Relaxed surfaces of Cu2LiAlS4 (I-4)

Miller indices refer to the conventional cell with roughly a = 5.3 Å, c = 10.6 Å. A slab's termination, or an adsorbate's site, needn't be the most stable one. Unless it was free, the lattice is the bulk crystal's, which may come from another functional.

A (112) slab (8 Al, 16 Cu, 8 Li and 32 S atoms, net moment 6.2 μB), relaxed in r2SCAN with the first 16 atoms held:
64
Lattice="7.4475 0 0 0 13.0568 0 0 0 26.3746" pbc="T T F"
S 1.857 0.857 13.187
S 3.802 4.249 13.187
S 7.369 4.255 13.196
S 1.857 7.385 13.187
S 3.802 10.777 13.187
S 7.369 10.783 13.196
S 5.591 0.946 13.316
S 5.591 7.475 13.316
Li 1.862 3.108 13.986
Cu 5.586 3.108 13.986
Al 0 6.372 13.986
Cu 3.724 6.372 13.986
Li 1.862 9.636 13.986
Cu 5.586 9.636 13.986
Al 0 12.9 13.986
Cu 3.724 12.9 13.986
S 5.71 9.513 6.681
S 0.115 6.347 6.842
S 1.645 2.429 6.979
S 6.868 12.895 7.123
S 5.434 3.251 7.235
Li 1.605 4.763 7.782
Li 1.697 12.934 7.823
Al 7.112 1.899 7.93
Al 6.971 8.138 7.888
Cu 3.542 2.537 8.014
Cu 6.124 5.185 8.028
Cu 5.851 11.209 8.114
Cu 4.475 9.041 8.36
S 0.096 8.646 9.968
S 5.539 5.258 10.145
S 1.873 11.889 10.081
S 3.585 2.103 10.181
S 7.438 2.108 10.163
S 1.852 5.295 10.151
S 5.566 11.823 10.187
S 3.606 8.658 10.26
Cu 1.758 0.957 10.938
Al 3.675 4.236 10.944
Cu 7.434 4.247 10.931
Cu 1.782 7.424 10.898
Cu 0.024 10.777 10.895
Al 3.675 10.816 10.927
Li 5.53 0.992 10.975
Li 5.619 7.543 10.951
S 3.791 6.268 16.132
S 5.765 3.127 16.218
S 0.043 6.377 16.275
S 0.145 12.798 16.258
S 1.862 3.221 16.418
S 5.527 9.465 16.44
S 3.792 0.209 16.536
Cu 0.117 1.908 16.459
Cu 0.08 8.571 16.59
S 2.014 9.608 16.642
Cu 2.141 11.827 16.575
Li 5.562 11.776 16.919
Cu 1.895 5.405 16.956
Al 3.819 2.421 17.08
Al 3.761 8.25 17.138
Li 5.626 5.246 17.371
S 4.234 3.842 19.043
S 2.835 5.411 19.076
S 3.839 7.22 19.278

A (112) slab (4 Al, 8 Cu, 4 Li and 16 S atoms, net moment 1.3 μB), relaxed in r2SCAN with the first 16 atoms held:
32
Lattice="6.5284 0 0 0 7.4475 0 0 0 24.1149" pbc="T T F"
S 4.403 0.079 10.129
S 4.397 3.645 10.138
S 1.267 5.58 10.129
S 1.178 1.867 10.258
Cu 2.28 0 10.928
Cu 5.545 1.862 10.928
Al 2.28 3.724 10.928
Li 5.545 5.586 10.928
S 5.672 1.857 13.187
S 2.279 3.802 13.187
S 2.273 7.369 13.196
S 5.582 5.591 13.316
Al 0.156 0 13.986
Li 3.421 1.862 13.986
Cu 0.156 3.724 13.986
Cu 3.421 5.586 13.986
S 3.55 1.918 7.025
S 0.034 7.363 6.997
S 3.329 5.671 7.224
S 6.509 3.935 7.441
Li 1.274 1.822 7.772
Al 4.502 0.076 7.851
Cu 4.392 3.797 7.869
Cu 1.177 5.678 7.884
S 0.23 0.138 16.241
Al 4.602 3.882 16.249
Cu 4.589 0.143 16.415
Cu 1.317 2.008 16.379
S 0.237 3.896 16.366
S 3.447 5.722 16.368
S 3.492 2.031 16.538
Li 1.285 5.766 17.159

A (101) slab (6 Al, 12 Cu, 6 Li and 24 S atoms, net moment 4.6 μB), relaxed in r2SCAN with the first 18 atoms held:
48
Lattice="6.5284 0 0 -2.2804 9.6377 0 0 0 28.321" pbc="T T F"
S -0.001 1.504 11.797
S 2.123 6.323 11.797
Cu 4.404 0.936 12.365
Cu 0 5.755 12.365
S 3.302 2.804 13.032
S -1.103 7.623 13.032
Cu 1.14 2.375 13.546
Cu 3.264 7.194 13.546
S -0.007 4.255 14.068
S 2.117 9.073 14.068
Al 4.404 3.814 14.728
Al 0 8.633 14.728
S 1.267 0.937 15.289
S 3.391 5.756 15.289
Li 5.545 0.434 15.91
Li 1.14 5.252 15.91
S 4.403 2.44 16.524
S -0.001 7.259 16.524
S 0.049 9.377 7.446
S 0.805 7.469 8
Cu 0.286 0.122 8.148
S 5.411 1.741 8.189
Cu 3.253 1.297 8.796
S 2.06 3.258 9.175
Cu -0.705 6.425 9.18
S 4.157 7.925 9.301
Al -0.005 2.694 9.89
Al 2.033 7.804 9.992
Cu 1.237 5.116 10.112
S -1.011 4.698 10.474
S 3.305 0.04 10.676
Li 3.332 4.121 11.119
Li -1.275 9.068 11.154
Cu 2.169 2.403 16.705
Cu 4.525 6.466 17.044
S 2.793 8 17.924
S 1.385 3.929 18.16
Cu 0.622 8.48 18.266
Cu 5.517 3.304 18.353
Al 2.585 5.756 18.949
S 4.78 5.37 19.033
Li 2.558 1.957 19.601
Al 3.557 9.267 19.683
S -0.726 9.417 19.716
S 4.951 1.663 19.799
Li -0.876 7.128 20.633
S 1.694 6.424 20.904
S 3.147 7.839 21.454

A (116) slab (7 Al, 14 Cu, 7 Li and 28 S atoms, net moment 5 μB), relaxed in r2SCAN with the first 21 atoms held:
56
Lattice="7.4475 0 0 0 12.3915 0 0 0 25.3614" pbc="T T F"
S 1.857 0.656 10.361
Al 0 1.284 11.488
Cu 3.724 1.284 11.488
Li 1.862 7.48 11.488
Cu 5.586 7.48 11.488
S 0.079 3.515 11.846
S 3.645 3.525 11.841
S 1.867 9.832 11.904
S 5.58 9.69 11.972
Cu 1.862 4.123 13.099
Li 5.586 4.123 13.099
Cu 0 10.318 13.099
Al 3.724 10.318 13.099
S 3.802 0.158 13.457
S 7.369 0.168 13.453
S 5.591 6.475 13.516
S 1.857 6.333 13.584
Li 1.862 0.766 14.711
Cu 5.586 0.766 14.711
Al 0 6.961 14.711
Cu 3.724 6.961 14.711
S 1.68 6.262 7.439
S 5.385 8.263 7.522
S 0.496 9.681 7.946
Cu 3.394 7.63 8.219
S 2.568 9.813 8.178
Al 7.309 7.529 8.338
S 5.386 4.309 8.442
Li 1.008 2.127 8.622
S 1.742 4.525 8.646
Cu 5.586 2.413 9.355
Li 5.975 10.391 9.585
Cu 7.149 4.545 9.887
Al 3.731 4.73 9.914
Cu 2.179 10.906 10.01
S 5.678 0.515 10.282
S 3.768 6.92 10.303
S 7.373 6.771 10.41
S 0.096 9.212 15.075
S 3.778 9.244 15.096
S 5.1 3.031 15.182
S 1.316 2.943 15.462
Cu 1.904 10.217 15.798
Cu 6.834 4.135 15.991
Li 5.731 10.361 16.098
Al 3.315 3.695 16.337
S 3.117 5.873 16.804
Cu 5.212 5.968 16.846
S 7.307 6.16 16.837
S 6.212 0.237 16.933
S 2.246 12.087 16.924
Al 0.725 1.324 17.132
Cu 4.124 0.839 17.303
Li 1.354 4.973 18.224
S 3.415 2.66 18.426
S 1.355 2.572 18.951

A (121) slab (5 Al, 10 Cu, 5 Li and 20 S atoms, net moment 5.3 μB), relaxed in r2SCAN with the first 15 atoms held:
40
Lattice="6.5284 0 0 -0.1565 9.9025 0 0 0 25.4363" pbc="T T F"
S 4.247 5.004 10.663
Cu 2.124 4.234 10.89
S 3.235 8.507 11.16
Li 0.984 7.769 11.465
S 2.117 2.103 11.671
Al 0 1.4 12.04
S 1.021 5.558 12.368
Cu 5.388 4.934 12.616
S 6.371 9.239 12.963
Cu 4.248 8.469 13.191
S 5.515 2.839 13.46
Li 3.264 2.1 13.766
S 4.241 6.337 13.971
Al 2.124 5.635 14.341
S 3.145 9.792 14.669
S 3.858 4.478 7.187
S 3.348 6.502 7.643
S 2.333 1.046 8.058
Al 2.27 3.216 8.161
Cu 1.339 6.575 8.519
Cu 0.52 0.137 9.003
S 0.756 4.486 9.015
Li 5.207 3.522 9.112
S 6.351 7.905 9.307
Al 4.298 7.053 9.762
S 5.458 1.33 10.037
Cu 3.271 0.694 10.227
Cu 0.919 9.235 14.894
S 2.194 3.607 15.283
Cu 6.471 2.977 15.468
S 0.933 7.04 15.646
S 0.065 0.827 16.254
Cu 2.731 8.051 16.256
Li 5.258 6.38 16.371
Cu 3.891 3.481 16.693
Al 4.476 0.245 16.761
S 5.838 4.073 17.296
S 4.301 8.154 17.727
Li 1.212 2.334 17.776
S 3.553 1.792 18.088

A (100) slab (4 Al, 8 Cu, 4 Li and 16 S atoms, net moment 2.2 μB), relaxed in r2SCAN:
32
Lattice="5.2662 0 0 0 10.7245 0 0 0 24.5687" pbc="T T F"
S 4.695 2.048 7.011
S 0.993 3.463 7.201
Cu 2.92 2.434 8.335
Cu 4.836 0.557 8.646
Al 0.301 4.809 8.886
Li 1.602 9.062 8.94
S 1.32 6.643 9.419
S 1.571 1.088 9.537
S 4.032 9.428 9.551
S 3.811 3.94 9.81
Cu 5.253 7.969 10.884
Li 0.106 2.446 11.033
Cu 2.473 5.361 10.997
Al 2.783 10.621 11.061
S 3.98 6.604 12.151
S 1.319 9.322 12.165
S 3.919 1.241 12.418
S 1.314 3.96 12.403
Al 5.116 5.258 13.508
Li 2.527 7.809 13.536
Cu 0.16 10.723 13.572
Cu 2.646 2.606 13.685
S 4.088 9.303 14.759
S 3.867 4.066 15.018
S 1.062 6.45 15.032
S 1.313 1.281 15.15
Li 1.032 3.7 15.629
Al 2.332 10.172 15.683
Cu 3.064 5.92 15.923
Cu 4.979 7.796 16.233
S 1.64 8.826 17.368
S 3.204 7.41 17.557

A (123) slab (6 Al, 12 Cu, 6 Li and 24 S atoms, net moment 4.8 μB), relaxed in r2SCAN with the first 18 atoms held:
48
Lattice="6.5284 0 0 -2.124 11.5823 0 0 0 25.7261" pbc="T T F"
S 3.294 3.627 10.789
Cu 3.421 11.402 11.003
S 0.157 1.751 11.303
Al 0.156 9.606 11.495
S 1.259 11.574 11.651
Li 3.421 7.81 11.987
S 4.568 9.891 12.236
Cu 0.156 6.015 12.478
S 1.17 8.027 12.756
Cu 3.421 4.219 12.97
S 4.562 6.15 13.27
Al 0.156 2.423 13.462
S 1.259 4.391 13.618
Li 3.421 0.627 13.953
S 4.568 2.707 14.203
Cu 4.561 10.414 14.445
S 1.17 0.843 14.723
Cu 1.297 8.618 14.937
S 2.435 4.576 7.261
S 5.455 2.783 7.546
Cu 1.128 2.94 7.593
Li -1.074 10.573 8.047
S 2.118 1.053 8.239
Al 4.319 1.065 8.156
S 3.235 10.788 8.693
Cu 2.208 8.888 9.107
S 0.036 8.956 9.316
Al 2.375 5.159 9.397
Cu -0.952 7.006 9.631
S 3.406 7.167 9.66
Li 5.537 3.416 9.9
S 0.303 5.383 10.292
Cu 2.268 1.619 10.527
Al 4.613 6.684 15.449
S -0.878 8.735 15.645
S 2.512 10.652 15.592
Li 1.058 5.124 15.893
S 2.464 7.003 16.103
Cu 4.66 3.063 16.455
Cu 0.744 1.77 16.61
S 5.457 5.154 16.809
Cu 3.07 8.866 17.01
S 2.735 2.256 17.396
Li -0.704 10.061 17.683
Al 2.798 11.575 17.743
S 5.802 2.037 18.134
S 2.818 0.486 18.478
S 3.742 9.92 18.81

A (114) slab (15 Al, 30 Cu, 15 Li and 60 S atoms, net moment 11.1 μB), relaxed in r2SCAN with the first 36 atoms held:
120
Lattice="14.4573 0 0 -2.8067 14.1823 0 0 0 25.0224" pbc="T T F"
Li 13.125 1.311 11.425
S 0.188 3.153 11.422
Cu 10.247 3.675 11.425
Li 7.37 6.038 11.425
S 8.89 7.881 11.422
Cu 4.493 8.402 11.425
Li 1.615 10.766 11.425
S 3.136 12.608 11.422
Cu -1.262 13.129 11.425
S 2.976 0.698 11.513
S 11.679 5.425 11.513
S 5.924 10.153 11.513
Cu 4.937 0.143 12.513
S 6.316 1.946 12.467
Al 2.06 2.507 12.513
S 3.554 4.203 12.473
Cu -0.818 4.871 12.513
S 0.561 6.673 12.467
Al 10.762 7.234 12.513
S 12.257 8.93 12.473
Cu 7.885 9.598 12.513
S 9.264 11.4 12.467
Al 5.008 11.962 12.513
S 6.502 13.658 12.473
Li 8.329 1.34 13.601
S 9.849 3.182 13.597
Cu 5.452 3.703 13.601
Li 2.574 6.067 13.601
S 4.095 7.909 13.597
Cu -0.303 8.431 13.601
Li 11.277 10.794 13.601
S -1.66 12.637 13.597
Cu 8.4 13.158 13.601
S 12.638 0.726 13.689
S 6.883 5.454 13.689
S 1.128 10.181 13.689
S 4.17 7.653 6.859
S 9.97 3.064 6.973
Li 2.482 6.135 7.035
S -1.435 12.534 6.97
S 7.481 7.512 7.239
Li 7.753 2.368 7.297
Li 10.814 11.745 7.259
S 3.466 11.063 7.367
S 13.277 3.055 7.549
S 5.783 4.18 7.531
S 8.971 13.744 7.545
S 0.421 9.166 7.615
S 0.623 2.001 7.887
S 2.049 12.494 7.872
S 9.216 6.765 8.03
Cu 2.718 9.011 7.971
Al 11.412 1.79 8.091
Al 5.605 6.488 8.086
Al -0.019 11.405 8.229
Cu 9.211 4.612 8.347
Cu -2.365 14.022 8.303
S -0.66 8.096 9.088
S 7.977 12.757 9.124
S 7.726 0.795 9.153
S 4.988 3.246 9.24
S 1.957 5.507 9.211
S 10.688 10.286 9.178
Li 3.142 1.596 9.304
Cu 1.021 3.533 9.395
Cu 9.639 8.371 9.414
Cu 3.32 13.491 9.389
Li 4.389 10.669 9.65
Li 12.665 3.912 9.896
S 11.159 1.895 10.309
S 8.333 4.202 10.346
S 5.389 6.611 10.297
S 2.618 8.919 10.278
S 11.297 13.678 10.348
Cu 9.615 0.148 10.36
Al 6.9 2.482 10.383
Cu 3.841 4.945 10.393
Al 1.105 7.259 10.371
Cu -1.89 9.604 10.35
S -0.396 11.328 10.409
Al 9.796 11.992 10.37
S 1.457 1.961 14.628
S 10.166 6.681 14.627
S 7.384 9.078 14.646
S 4.396 11.427 14.631
Al 11.764 2.548 14.687
S 13.128 4.357 14.652
Al 6.012 7.276 14.684
Al 0.252 12.008 14.689
S 1.605 13.824 14.654
Cu 0.093 0.118 14.806
Cu 8.794 4.84 14.811
Cu 3.041 9.579 14.806
Cu 0.76 3.935 15.205
Cu 9.473 8.655 15.206
Cu 3.694 13.4 15.207
Li 3.432 1.432 15.789
Li 12.139 6.151 15.783
Li 6.381 10.879 15.759
S 4.76 3.365 15.873
S -0.998 8.086 15.875
S 7.703 12.814 15.874
S 7.652 0.918 16.022
S 1.897 5.644 16.024
S 10.6 10.369 16.025
Al 6.89 2.995 16.221
Al 1.131 7.719 16.226
Al 9.833 12.445 16.223
Cu 9.862 0.759 16.396
Cu 4.108 5.491 16.395
Cu -1.647 10.213 16.396
S 11.552 2.088 16.887
Cu 9.809 3.273 16.92
S 5.799 6.82 16.885
Cu 4.055 8.004 16.922
S 0.043 11.541 16.889
Cu -1.702 12.723 16.927
S 8.139 4.565 17.058
S 2.381 9.289 17.055
S 11.084 14.013 17.056
